Relaxed point defects in Si4NAlC4 (R3m)

Each is one defect in a periodic cell, named by the atoms that it adds and removes. Nearby atoms may have rearranged, and its site needn't be the most stable one. Unless it was free, the lattice is the bulk crystal's, which may come from another functional.

One interstitial N atom (Al12C48N13Si48, charge +3), loosely relaxed in r2SCAN+rVV10:
121
Lattice="9.2302 5.3291 0 0 10.6581 0 0 3.5527 12.6073" pbc="T T T"
N 6.149 5.321 1.75
N 4.603 7.993 1.748
N 7.763 8.03 1.684
N 1.55 2.667 1.76
N 0.008 5.335 1.76
N 3.078 5.33 1.77
N 1.533 7.994 1.766
N 3.069 10.648 1.773
N 6.146 10.642 1.774
N 4.615 13.319 1.766
N 7.68 13.321 1.771
N 9.215 15.984 1.772
Al 6.208 7.14 2.107
Al 0.025 1.777 2.439
Al 7.707 9.785 2.44
Al 1.539 4.44 2.468
Al 4.604 4.429 2.466
Al 3.06 7.101 2.463
Al 1.527 9.765 2.475
Al 4.603 9.764 2.475
Al 3.078 12.427 2.463
Al 6.145 12.424 2.474
Al 9.223 12.436 2.462
Al 7.682 15.091 2.475
C 6.552 7.353 4.072
C 0.031 1.751 4.428
C 1.522 4.429 4.443
C 4.558 4.387 4.447
C 3.003 7.081 4.444
C 1.503 9.757 4.447
C 7.688 9.795 4.429
C 3.062 12.4 4.435
C 6.129 12.404 4.445
C 9.193 12.432 4.435
C 4.601 9.725 4.461
C 7.648 15.11 4.46
N 5.681 6.839 4.773
Si 1.582 2.671 5.068
Si 3.037 5.306 5.074
Si 0.025 5.357 5.068
Si 1.466 8.002 5.065
Si 3.033 10.646 5.062
Si 6.128 10.646 5.077
Si 4.587 13.263 5.065
Si 7.659 13.291 5.065
Si 9.211 15.968 5.076
Si 6.077 5.033 5.198
Si 4.318 8.076 5.196
Si 7.996 8.159 5.155
C 3.056 5.317 6.961
C 1.512 7.986 6.961
C 4.577 7.983 7.011
C 7.68 7.984 6.955
C 3.054 10.646 6.96
C 6.135 10.646 6.961
C 9.216 10.651 6.958
C 1.526 13.313 6.958
C 4.594 13.305 6.963
C 7.67 13.311 6.962
C 6.126 15.962 7.012
C 9.211 15.979 6.959
Si 0.014 3.56 7.604
Si 1.523 6.213 7.582
Si 4.572 6.194 7.611
Si 3.019 8.893 7.617
Si 6.134 8.888 7.581
Si 1.519 11.538 7.581
Si 4.592 11.531 7.581
Si 7.675 11.535 7.577
Si 3.064 14.201 7.586
Si 6.133 14.16 7.615
Si 9.205 14.204 7.581
Si 7.689 16.854 7.585
C 1.531 6.209 9.47
C 4.598 6.206 9.485
C 3.057 8.876 9.489
C 6.141 8.87 9.466
C 9.221 8.873 9.479
C 1.523 11.54 9.472
C 4.6 11.536 9.472
C 7.683 11.539 9.47
C 3.064 14.203 9.475
C 6.138 14.2 9.489
C 9.215 14.21 9.469
C 7.677 16.869 9.47
Si 1.53 4.437 10.091
Si 3.062 7.099 10.097
Si 6.139 7.094 10.083
Si 1.519 9.77 10.094
Si 4.601 9.763 10.082
Si 7.68 9.762 10.077
Si 3.059 12.428 10.082
Si 6.14 12.422 10.083
Si 9.229 12.435 10.069
Si 4.597 15.088 10.1
Si 7.679 15.092 10.092
Si 9.216 17.754 10.091
C 1.528 4.438 11.998
C 0.019 7.118 11.963
C 3.074 7.103 11.996
C 6.145 7.091 11.986
C 1.533 9.773 11.996
C 4.607 9.765 11.988
C 7.685 9.767 11.982
C 3.059 12.436 11.987
C 6.148 12.428 11.987
C 4.604 15.092 12.001
C 7.682 15.094 11.998
C 9.218 17.759 11.996
Si 6.146 8.86 12.549
Si 4.591 11.551 12.549
Si 7.724 11.563 12.513
Si 1.541 6.217 12.583
Si 4.608 6.209 12.59
Si 0 8.885 12.582
Si 3.068 8.878 12.589
Si 9.222 8.875 12.589
Si 1.527 11.545 12.589
Si 3.066 14.207 12.594
Si 6.144 14.205 12.59
Si 7.684 16.869 12.593

One interstitial N atom (Al12C48N13Si48, charge -1), loosely relaxed in r2SCAN+rVV10:
121
Lattice="9.2302 5.3291 0 0 10.6581 0 0 3.5527 12.6073" pbc="T T T"
Si 6.053 5.343 0.049
Si 7.619 8.053 0.051
N 1.521 2.652 1.744
N 3.066 10.648 1.742
N 7.681 13.322 1.745
N 9.192 15.995 1.653
N 3.045 5.315 1.764
N 6.085 5.308 1.815
N 1.534 7.981 1.753
N 4.6 7.987 1.753
N 7.665 8.042 1.816
N 6.136 10.669 1.761
N 9.21 10.658 1.758
N 4.595 13.318 1.752
Al 9.206 7.072 2.436
Al 1.482 9.787 2.412
Al 7.695 15.115 2.434
Al 1.51 4.424 2.475
Al 4.573 4.421 2.504
Al 3.061 7.098 2.476
Al 6.136 7.102 2.488
Al 4.598 9.766 2.468
Al 7.675 9.795 2.506
Al 3.059 12.419 2.457
Al 6.142 12.445 2.468
Al 9.22 12.438 2.465
C 1.532 4.427 4.44
C 3.078 7.091 4.436
C 6.154 7.096 4.445
C 9.229 7.093 4.423
C 1.533 9.759 4.405
C 4.619 9.754 4.428
C 3.085 12.415 4.416
C 6.155 12.425 4.429
C 9.228 12.421 4.429
C 7.691 15.09 4.419
C 4.604 4.426 4.455
C 7.688 9.769 4.456
Si 1.548 2.641 5.021
Si 3.069 5.317 5.047
Si 6.153 5.318 5.033
Si 1.534 7.985 5.023
Si 4.615 7.98 5.039
Si 7.693 7.987 5.041
Si 3.076 10.639 5.017
Si 6.149 10.652 5.039
Si 9.226 10.651 5.048
Si 4.616 13.306 5.034
Si 7.692 13.316 5.028
Si 9.228 15.975 5.026
C 1.536 7.979 6.932
C 4.619 7.98 6.941
C 0.003 10.643 6.94
C 3.088 10.63 6.926
C 6.148 10.649 6.942
C 1.576 13.287 6.916
C 4.633 13.302 6.934
C 7.694 13.308 6.936
C 6.159 15.978 6.939
C 3.077 5.318 6.952
C 7.696 7.991 6.956
C 9.224 10.643 6.957
Si 0.044 3.517 7.534
Si 3.074 8.858 7.545
Si 1.557 11.512 7.546
Si 3.105 14.191 7.544
Si 6.163 14.204 7.546
Si 1.533 6.204 7.556
Si 4.621 6.208 7.556
Si 6.148 8.883 7.56
Si 4.615 11.531 7.553
Si 7.679 11.533 7.56
Si 9.229 14.193 7.553
Si 7.698 16.87 7.554
C 0.373 3.341 9.348
C 3.054 8.833 9.448
C 1.6 11.432 9.442
C 3.201 14.188 9.437
C 6.177 14.233 9.448
C 1.532 6.195 9.455
C 4.634 6.22 9.462
C 6.057 8.9 9.453
C 4.611 11.534 9.463
C 7.629 11.588 9.458
C 9.226 14.177 9.46
C 7.708 16.877 9.452
Si 1.69 4.412 10.032
Si 0.085 12.329 10.045
Si 3.077 7.083 10.07
Si 6.175 7.134 10.083
Si 1.541 9.705 10.07
Si 4.538 9.754 10.072
Si 3.081 12.415 10.063
Si 9.204 12.393 10.087
Si 6.121 12.483 10.075
Si 4.665 15.109 10.067
Si 7.703 15.094 10.07
Si 7.351 9.943 10.257
N 8.712 9.059 10.401
C 1.569 4.446 11.935
C 3.059 7.101 11.98
C 6.143 7.128 11.995
C 1.511 9.745 11.981
C 4.536 9.767 11.988
C 0.013 12.37 11.955
C 3.054 12.432 11.975
C 9.192 12.417 11.998
C 6.104 12.479 11.989
C 4.606 15.113 11.978
C 7.671 15.096 11.981
C 7.448 9.897 12.152
Si 9.117 8.923 12.251
Si 1.519 6.193 12.569
Si 4.602 6.222 12.578
Si 3.029 8.867 12.591
Si 1.522 11.531 12.582
Si 4.583 11.549 12.58
Si 3.059 14.212 12.571
Si 6.128 14.235 12.588
Si 9.206 14.202 12.583
Si 7.697 16.881 12.57

One interstitial N atom (Al12C48N13Si48, charge -3), loosely relaxed in r2SCAN+rVV10:
121
Lattice="9.2302 5.3291 0 0 10.6581 0 0 3.5527 12.6073" pbc="T T T"
Si 6.151 5.482 0.06
Si 4.747 7.917 0.059
Si 7.558 7.919 0.061
N 6.153 7.106 0.637
N 1.572 2.659 1.754
N 3.063 5.319 1.753
N 0.014 5.359 1.754
N 1.505 7.988 1.754
N 0.014 10.649 1.753
N 3.064 10.687 1.753
N 6.154 10.673 1.752
N 4.596 13.295 1.753
N 7.711 13.296 1.754
N 6.153 5.106 1.887
N 4.424 8.102 1.889
N 7.885 8.103 1.887
Al 6.152 7.105 2.41
Al 0.043 1.778 2.492
Al 1.526 4.431 2.457
Al 4.597 4.403 2.492
Al 3.035 7.106 2.492
Al 1.552 9.761 2.456
Al 4.592 9.803 2.491
Al 7.716 9.803 2.491
Al 3.078 12.433 2.46
Al 6.154 12.448 2.456
Al 9.229 12.434 2.46
Al 7.71 15.062 2.493
C 1.531 4.433 4.435
C 6.155 7.108 4.418
C 1.547 9.763 4.435
C 3.081 12.432 4.431
C 6.154 12.446 4.433
C 9.228 12.433 4.431
C 0.018 1.762 4.461
C 4.596 4.437 4.461
C 3.06 7.09 4.46
C 4.62 9.789 4.459
C 7.688 9.789 4.459
C 7.712 15.095 4.461
Si 1.545 2.657 5.04
Si 6.153 5.339 5.017
Si 1.532 7.986 5.04
Si 4.617 7.992 5.017
Si 7.69 7.992 5.018
Si 3.08 10.66 5.041
Si 6.154 10.67 5.049
Si 9.227 10.66 5.041
Si 4.612 13.325 5.041
Si 7.695 13.325 5.041
Si 3.066 5.323 5.053
Si 0.01 10.653 5.052
C 0 5.329 6.942
C 1.524 7.989 6.94
C 4.612 7.995 6.931
C 7.694 7.995 6.931
C 3.074 10.658 6.943
C 6.153 10.664 6.948
C 1.55 13.318 6.94
C 4.615 13.322 6.943
C 7.689 13.323 6.943
C 6.152 15.999 6.929
C 3.07 5.327 6.96
C 0.004 10.656 6.96
Si 0.009 3.547 7.541
Si 3.065 8.875 7.54
Si 6.151 14.227 7.541
Si 1.53 6.216 7.567
Si 4.614 6.224 7.556
Si 6.152 8.883 7.553
Si 1.544 11.545 7.568
Si 4.613 11.547 7.564
Si 7.69 11.548 7.564
Si 3.08 14.208 7.567
Si 9.224 14.207 7.567
Si 7.689 16.883 7.556
C 0.02 3.54 9.414
C 3.056 8.869 9.414
C 6.153 8.885 9.438
C 4.617 11.545 9.445
C 7.689 11.546 9.445
C 6.153 14.237 9.415
C 1.527 6.214 9.463
C 4.615 6.228 9.457
C 1.548 11.542 9.464
C 3.084 14.204 9.464
C 9.221 14.205 9.464
C 7.69 16.887 9.457
Si 1.538 4.433 10.076
Si 3.066 7.107 10.075
Si 6.152 7.127 10.106
Si 1.535 9.761 10.076
Si 4.591 9.755 10.061
Si 7.714 9.757 10.062
Si 0.007 12.437 10.075
Si 3.094 12.425 10.112
Si 9.21 12.426 10.112
Si 6.153 12.465 10.063
Si 4.619 15.108 10.074
Si 7.685 15.109 10.075
C 4.482 9.692 11.878
C 7.823 9.694 11.879
C 6.154 12.59 11.879
C 1.562 4.43 11.98
C 3.05 7.085 11.978
C 6.151 7.136 12.001
C 1.511 9.759 11.979
C 0.021 12.418 11.979
C 3.102 12.42 12.005
C 9.203 12.422 12.004
C 4.61 15.13 11.978
C 7.695 15.133 11.978
Si 1.514 6.206 12.579
Si 4.617 6.242 12.578
Si 3.047 8.864 12.56
Si 1.561 11.535 12.579
Si 0.027 14.194 12.56
Si 3.097 14.196 12.579
Si 6.154 14.247 12.559
Si 9.209 14.197 12.578
Si 7.688 16.902 12.578

One interstitial C atom (Al12C49N12Si48, charge +2), loosely relaxed in r2SCAN+rVV10:
121
Lattice="9.2302 5.3291 0 0 10.6581 0 0 3.5527 12.6073" pbc="T T T"
N 1.537 8 1.739
N 9.223 10.655 1.737
N 4.594 13.332 1.749
N 7.612 13.367 1.666
N 1.527 2.665 1.757
N 3.064 5.337 1.762
N 6.134 5.341 1.75
N 4.609 8.003 1.756
N 7.691 7.998 1.762
N 3.073 10.656 1.762
N 6.159 10.665 1.764
N 9.227 15.978 1.767
Al 9.163 12.472 2.145
Al 6.124 12.447 2.444
Al 7.666 15.116 2.445
Al 1.535 4.435 2.459
Al 4.604 4.446 2.465
Al 3.081 7.111 2.46
Al 6.148 7.114 2.462
Al 9.226 7.102 2.471
Al 1.54 9.77 2.475
Al 4.617 9.775 2.47
Al 7.692 9.77 2.474
Al 3.066 12.434 2.462
C 8.792 12.677 4.048
C 0.01 1.757 4.44
C 1.588 4.384 4.433
C 4.62 4.438 4.436
C 3.154 7.091 4.434
C 6.174 7.117 4.43
C 4.639 9.771 4.438
C 3.076 12.413 4.43
C 6.094 12.429 4.426
C 7.669 15.15 4.427
C 1.553 9.749 4.456
C 7.718 9.771 4.454
C 0.466 6.844 4.783
Si 1.553 2.607 5.053
Si 3.103 5.314 5.059
Si 6.125 5.365 5.051
Si 4.675 8.011 5.052
Si 7.704 7.969 5.052
Si 0.006 10.651 5.061
Si 3.106 10.661 5.052
Si 6.162 10.659 5.06
Si 4.568 13.33 5.051
Si 7.438 13.467 5.094
Si 0.059 5.052 5.183
Si 1.813 8.083 5.185
C 6.159 10.66 6.95
C 4.611 13.323 6.95
C 7.694 13.322 6.935
C 6.151 15.989 6.949
C 0.01 5.298 7.015
C 3.078 5.327 6.951
C 1.574 8.002 7.017
C 4.628 7.997 6.953
C 7.699 7.988 6.954
C 0.003 10.655 6.953
C 3.087 10.656 6.954
C 1.541 13.312 6.955
Si 0.004 3.51 7.61
Si 1.561 6.205 7.599
Si 4.615 6.22 7.568
Si 0.005 8.893 7.567
Si 3.119 8.901 7.61
Si 6.164 8.885 7.568
Si 1.546 11.539 7.57
Si 7.684 11.538 7.569
Si 4.62 11.55 7.568
Si 3.075 14.208 7.572
Si 6.135 14.221 7.578
Si 7.69 16.872 7.566
C 0.002 3.546 9.487
C 1.542 6.214 9.48
C 4.61 6.217 9.459
C 3.087 8.885 9.486
C 6.156 8.89 9.46
C 1.54 11.543 9.465
C 4.618 11.549 9.463
C 7.692 11.55 9.46
C 3.076 14.211 9.466
C 6.152 14.21 9.464
C 9.228 14.208 9.458
C 7.688 16.876 9.462
Si 1.541 4.437 10.091
Si 3.078 7.106 10.087
Si 6.141 7.115 10.059
Si 1.538 9.77 10.074
Si 4.621 9.779 10.086
Si 7.69 9.772 10.082
Si -0.001 12.429 10.077
Si 3.08 12.436 10.073
Si 6.152 12.435 10.08
Si 9.228 12.432 10.074
Si 4.611 15.101 10.078
Si 7.688 15.1 10.068
C 1.534 4.441 11.994
C 3.065 7.111 11.989
C 6.12 7.126 11.952
C 1.531 9.773 11.981
C 4.606 9.781 11.989
C 7.687 9.773 11.99
C 3.078 12.443 11.979
C 6.151 12.439 11.987
C 9.223 12.429 11.977
C 4.612 15.103 11.987
C 7.684 15.104 11.972
C 9.222 17.766 11.979
Si 1.546 11.558 12.548
Si 9.223 14.197 12.546
Si 7.647 16.9 12.509
Si 1.531 6.217 12.583
Si 4.601 6.224 12.575
Si 3.071 8.886 12.583
Si 6.141 8.892 12.576
Si 9.226 8.883 12.586
Si 7.687 11.548 12.586
Si 4.613 11.554 12.582
Si 3.075 14.215 12.586
Si 6.15 14.214 12.583

One interstitial C atom (Al12C49N12Si48, charge +4), loosely relaxed in r2SCAN+rVV10:
121
Lattice="9.2302 5.3291 0 0 10.6581 0 0 3.5527 12.6073" pbc="T T T"
N 1.537 2.662 1.765
N 3.066 5.321 1.757
N 6.165 5.321 1.757
N 1.54 7.992 1.774
N 4.616 8.003 1.759
N 7.693 7.992 1.775
N 0.006 10.655 1.769
N 3.078 10.662 1.766
N 6.154 10.661 1.766
N 9.226 10.656 1.768
N 4.616 13.323 1.772
N 7.695 13.32 1.766
Al 4.616 4.439 2.365
Al 3.076 7.104 2.369
Al 6.156 7.104 2.365
Al 0.005 1.769 2.456
Al 1.523 4.431 2.452
Al 1.545 9.773 2.456
Al 4.616 9.787 2.451
Al 7.688 9.774 2.456
Al 3.072 12.435 2.454
Al 6.161 12.434 2.454
Al 9.228 12.428 2.455
Al 7.709 15.089 2.452
C 4.63 6.216 4.284
C 1.487 4.41 4.434
C 4.62 4.727 4.406
C 3.322 6.966 4.407
C 5.922 6.97 4.414
C 0.029 7.081 4.436
C 9.207 7.08 4.436
C 1.573 9.759 4.436
C 4.615 9.832 4.433
C 7.656 9.756 4.435
C 3.07 12.472 4.435
C 6.166 12.466 4.435
C 7.748 15.066 4.434
Si 1.515 2.651 5.07
Si 1.446 8.049 5.105
Si 7.777 8.041 5.102
Si 0.025 10.645 5.071
Si 9.205 10.643 5.069
Si 3.076 10.687 5.07
Si 6.155 10.683 5.07
Si 4.618 13.205 5.11
Si 7.717 13.308 5.071
Si 2.907 5.235 5.168
Si 6.33 5.226 5.175
Si 4.61 8.192 5.172
C 3.06 5.323 6.99
C 1.559 7.981 6.954
C 4.612 8.011 6.991
C 7.667 7.979 6.954
C 0.007 10.654 6.959
C 3.076 10.669 6.958
C 6.154 10.667 6.958
C 9.22 10.653 6.957
C 1.53 13.318 6.958
C 4.615 13.349 6.956
C 7.7 13.319 6.959
C 6.166 15.979 6.992
Si 0.002 3.555 7.585
Si 1.513 6.213 7.605
Si 4.613 6.218 7.587
Si 3.068 8.905 7.606
Si 6.158 8.903 7.605
Si 1.536 11.547 7.59
Si 4.615 11.54 7.587
Si 7.691 11.548 7.59
Si 3.059 14.196 7.604
Si 6.169 14.195 7.606
Si 9.224 14.215 7.588
Si 7.712 16.87 7.606
C 1.533 6.217 9.48
C 4.614 6.216 9.466
C 0.003 8.879 9.472
C 3.072 8.885 9.481
C 6.157 8.885 9.48
C 9.225 8.879 9.47
C 1.537 11.548 9.476
C 7.693 11.546 9.476
C 4.614 11.552 9.471
C 3.075 14.207 9.478
C 6.155 14.207 9.48
C 7.696 16.877 9.48
Si 1.535 4.439 10.091
Si 3.073 7.105 10.086
Si 6.154 7.105 10.086
Si 1.532 9.775 10.091
Si 4.614 9.773 10.087
Si 7.695 9.773 10.091
Si 0.002 12.436 10.094
Si 3.072 12.433 10.091
Si 6.155 12.432 10.091
Si 9.226 12.436 10.093
Si 4.614 15.097 10.088
Si 7.692 15.099 10.091
C 1.536 4.44 11.993
C -0.001 7.107 11.998
C 3.076 7.102 11.991
C 6.152 7.102 11.991
C 1.532 9.772 11.994
C 4.614 9.771 11.995
C 7.697 9.772 11.995
C 3.073 12.436 11.995
C 6.155 12.437 11.994
C 4.614 15.099 11.993
C 7.691 15.099 11.992
C 9.229 17.766 11.998
Si 0.004 3.552 12.587
Si 1.536 6.214 12.584
Si 4.615 6.213 12.576
Si 3.067 8.878 12.562
Si 6.162 8.879 12.562
Si 1.535 11.548 12.579
Si 7.695 11.548 12.579
Si 4.615 11.555 12.565
Si 3.075 14.213 12.583
Si 6.155 14.213 12.584
Si 9.226 14.211 12.587
Si 7.694 16.873 12.584

One interstitial C atom (Al12C49N12Si48, charge -2), loosely relaxed in r2SCAN+rVV10:
121
Lattice="9.2302 5.3291 0 0 10.6581 0 0 3.5527 12.6073" pbc="T T T"
Si 1.58 2.714 0.034
Si 3.138 10.672 0.034
N 1.524 7.99 1.742
N 4.607 7.988 1.745
N 7.679 7.984 1.745
N 0.007 10.661 1.672
N 9.222 10.658 1.749
N 4.598 13.311 1.748
N 1.536 2.71 1.804
N 3.064 5.338 1.755
N 6.125 5.308 1.752
N 3.115 10.633 1.805
N 6.154 10.642 1.757
N 7.663 13.307 1.755
Al 6.14 7.084 2.445
Al 9.228 7.066 2.426
Al 1.503 9.786 2.427
Al 7.721 15.115 2.411
Al 4.599 4.43 2.468
Al 1.526 4.462 2.493
Al 3.061 7.114 2.464
Al 4.627 9.748 2.497
Al 7.692 9.755 2.465
Al 3.063 12.425 2.472
Al 6.138 12.425 2.471
Al 9.213 12.438 2.456
C 1.52 4.438 4.442
C 4.587 4.421 4.427
C 3.053 7.095 4.425
C 6.114 7.08 4.399
C 9.209 7.093 4.411
C 1.52 9.76 4.414
C 4.605 9.752 4.45
C 7.675 9.756 4.428
C 3.06 12.421 4.43
C 6.133 12.418 4.433
C 9.21 12.425 4.419
C 7.675 15.088 4.405
Si 1.519 2.654 5.024
Si 3.056 5.32 5.036
Si 6.13 5.308 5.017
Si 1.514 7.989 5.025
Si 4.591 7.975 5.034
Si 7.649 7.963 4.999
Si 3.055 10.646 5.029
Si 6.139 10.644 5.046
Si 9.213 10.653 5.035
Si 4.592 13.306 5.037
Si 7.673 13.315 5.023
Si 9.21 15.977 5.023
C 3.06 5.321 6.934
C 7.613 7.947 6.868
C 1.512 7.982 6.929
C 4.577 7.975 6.935
C 6.132 10.644 6.949
C 9.216 10.645 6.937
C 3.049 10.651 6.933
C 1.516 13.32 6.929
C 4.589 13.307 6.936
C 7.673 13.306 6.93
C 6.121 15.961 6.925
C 9.205 15.975 6.936
Si 9.143 8.832 7.475
Si 3.044 8.877 7.547
Si 6.132 14.187 7.545
Si 7.654 16.849 7.548
Si 1.529 6.206 7.554
Si 4.593 6.203 7.554
Si 6.114 8.862 7.555
Si 1.507 11.548 7.552
Si 4.587 11.537 7.557
Si 7.677 11.525 7.559
Si 3.057 14.213 7.553
Si 9.208 14.197 7.552
C 8.778 8.628 9.216
C 1.603 6.286 9.442
C 3.039 8.917 9.445
C 1.51 11.559 9.447
C 3.166 14.233 9.439
C 6.164 14.162 9.443
C 7.621 16.77 9.448
C 4.607 6.211 9.458
C 6.028 8.872 9.454
C 7.688 11.519 9.451
C 4.58 11.551 9.461
C 9.219 14.179 9.459
Si 7.604 9.732 10.046
Si 9.151 17.708 10.043
Si 0.012 7.053 10.079
Si 6.134 7.096 10.062
Si 3.097 7.164 10.063
Si 1.507 9.777 10.06
Si 4.553 9.781 10.066
Si 6.14 12.406 10.062
Si 3.035 12.473 10.076
Si 7.671 15.041 10.064
Si 4.675 15.088 10.062
Si 1.84 4.614 10.226
C 0.374 3.774 10.32
C 0.005 7.082 11.992
C 6.142 7.1 11.979
C 3.095 7.151 11.981
C 1.526 9.765 11.974
C 4.583 9.783 11.978
C 7.59 9.775 11.97
C 6.139 12.431 11.975
C 3.055 12.455 11.99
C 4.661 15.096 11.98
C 7.685 15.067 11.978
C 9.18 17.681 11.963
C 1.742 4.561 12.135
Si 0.059 3.593 12.197
Si 4.615 6.217 12.571
Si 3.068 8.904 12.579
Si 6.124 8.88 12.58
Si 7.673 11.515 12.566
Si 1.499 11.551 12.565
Si 4.597 11.551 12.569
Si 6.166 14.195 12.58
Si 9.224 14.198 12.572
Si 7.675 16.852 12.581

One interstitial C atom (Al12C49N12Si48, charge -4), loosely relaxed in r2SCAN+rVV10:
121
Lattice="9.2302 5.3291 0 0 10.6581 0 0 3.5527 12.6073" pbc="T T T"
Si 1.715 7.892 0.025
Si 7.691 8.21 0.03
Si 4.433 13.219 0.026
N 1.501 2.656 1.747
N 3.103 5.304 1.745
N 6.175 5.317 1.733
N 0.009 5.371 1.746
N 4.651 7.985 1.746
N 3.049 10.632 1.745
N 6.144 10.699 1.747
N 7.691 13.355 1.731
N 9.205 15.974 1.732
N 1.628 7.943 1.812
N 7.691 8.103 1.815
N 4.523 13.272 1.813
Al 1.537 4.443 2.443
Al 4.645 4.416 2.429
Al 0.005 7.15 2.426
Al 6.192 7.094 2.428
Al 9.192 7.092 2.427
Al 1.507 9.746 2.427
Al 4.616 9.772 2.443
Al 6.149 12.478 2.427
Al 7.692 15.1 2.446
Al 3.136 7.071 2.486
Al 7.692 9.845 2.488
Al 3.016 12.399 2.487
C 1.541 4.441 4.421
C 4.62 4.437 4.417
C 0.003 7.112 4.417
C 3.094 7.095 4.445
C 6.161 7.104 4.415
C 9.228 7.104 4.414
C 1.54 9.766 4.416
C 4.62 9.769 4.421
C 7.695 9.789 4.444
C 3.066 12.424 4.445
C 6.156 12.442 4.417
C 7.695 15.1 4.43
Si 1.53 2.66 5.035
Si 0.003 5.341 5.036
Si 3.085 5.321 5.038
Si 6.156 5.33 5.029
Si 1.544 7.992 5.026
Si 4.628 7.989 5.035
Si 7.694 7.999 5.03
Si 3.073 10.65 5.037
Si 0.002 10.659 5.028
Si 6.155 10.67 5.036
Si 4.614 13.321 5.026
Si 7.694 13.328 5.032
C 0.001 5.336 6.933
C 3.078 5.325 6.943
C 1.541 7.992 6.935
C 4.618 7.99 6.932
C 7.692 7.997 6.931
C 0.005 10.66 6.928
C 3.077 10.654 6.943
C 6.155 10.666 6.933
C 1.536 13.32 6.931
C 4.614 13.322 6.935
C 7.693 13.324 6.94
C 6.15 15.989 6.929
Si 0.001 3.557 7.568
Si 1.535 6.216 7.563
Si 4.622 6.219 7.581
Si 0.002 8.89 7.559
Si 3.084 8.877 7.562
Si 6.151 8.887 7.57
Si 1.532 11.549 7.579
Si 4.619 11.544 7.563
Si 7.692 11.544 7.583
Si 3.07 14.206 7.561
Si 6.152 14.218 7.559
Si 7.692 16.876 7.565
C 0.025 3.568 9.422
C 6.128 8.898 9.422
C 7.694 16.847 9.42
C 1.534 6.223 9.457
C 4.628 6.222 9.463
C 0.008 8.887 9.454
C 3.079 8.872 9.456
C 7.695 11.535 9.465
C 1.53 11.551 9.461
C 4.623 11.551 9.457
C 3.076 14.202 9.455
C 6.147 14.215 9.454
Si 1.521 4.432 10.064
Si 3.086 7.088 10.078
Si 1.551 9.783 10.076
Si 4.634 9.761 10.062
Si 3.07 12.418 10.077
Si 6.174 12.438 10.077
Si 9.212 12.44 10.076
Si 4.602 15.113 10.075
Si 7.692 15.12 10.062
Si 6.233 7.152 10.233
Si 7.692 9.672 10.243
Si 9.162 17.804 10.224
C 7.69 8.003 11.41
C 1.479 4.412 11.963
C 2.988 7.059 11.985
C 0.004 7.213 11.983
C 1.622 9.721 11.981
C 4.667 9.742 11.963
C 3.161 12.389 11.983
C 6.149 12.54 11.985
C 4.527 15.046 11.982
C 7.689 15.169 11.962
C 5.856 6.936 12.105
C 7.69 10.12 12.114
C 0.292 12.267 12.105
Si 6.291 8.806 12.479
Si 9.081 8.8 12.47
Si 7.691 17.053 12.465
Si 1.459 6.197 12.558
Si 3.133 8.827 12.556
Si 0.018 8.966 12.557
Si 4.692 11.528 12.557
Si 3.016 14.157 12.556
Si 6.134 14.294 12.557
